Relaxed structures: CsCaCl3

The amount of Y in strained CsCaCl3 was varied, by putting it in place of one Ca atom in cells of 30 and 20 atoms. In each cell the atoms and the lattice normal to the strained plane relaxed.

Y substituting for Ca in CsCaCl3 (Cmmm), under -1.5% of biaxial strain in the (110) plane (on the ordered crystal's own axes), 16.7% Y, spin-polarized, relaxed in PBE:
{"group": "C2/m", "cell": {"a": 15.654, "b": 10.766, "c": 12.069, "beta": 108.9}, "sites": [["Ca", "2d", 0, 0.5, 0.5], ["Ca", "4i", 0.1667, 0.5, 0.1673], ["Ca", "4i", 0.1668, 0, 0.1671], ["Cl", "2a", 0, 0, 0], ["Cl", "2b", 0, 0.5, 0], ["Cl", "4h", 0, 0.2482, 0.5], ["Cl", "4i", 0.0829, 0.5, 0.3336], ["Cl", "4i", 0.0844, 0, 0.3356], ["Cl", "4i", 0.166, 0.5, 0.6667], ["Cl", "4i", 0.1667, 0, 0.6641], ["Cl", "4i", 0.2494, 0, 0.9992], ["Cl", "8j", 0.167, 0.25, 0.1681], ["Cs", "4f", 0.25, 0.25, 0.5], ["Cs", "8j", 0.0837, 0.2498, 0.8346], ["Y", "2c", 0, 0, 0.5]]}

Y substituting for Ca in CsCaCl3 (Cmmm), under -1.5% of biaxial strain in the (110) plane (on the ordered crystal's own axes), 25% Y, spin-polarized, relaxed in PBE:
{"group": "Fmmm", "cell": {"a": 10.766, "b": 15.225, "c": 15.666}, "sites": [["Ca", "4a", 0, 0, 0], ["Ca", "8c", 0, 0.25, 0.25], ["Cl", "8f", 0.25, 0.25, 0.25], ["Cl", "8g", 0.2495, 0, 0], ["Cl", "16m", 0, 0.1231, 0.3748], ["Cl", "16m", 0, 0.1255, 0.1253], ["Cs", "8d", 0.25, 0, 0.25], ["Cs", "8e", 0.25, 0.25, 0], ["Y", "4b", 0, 0, 0.5]]}
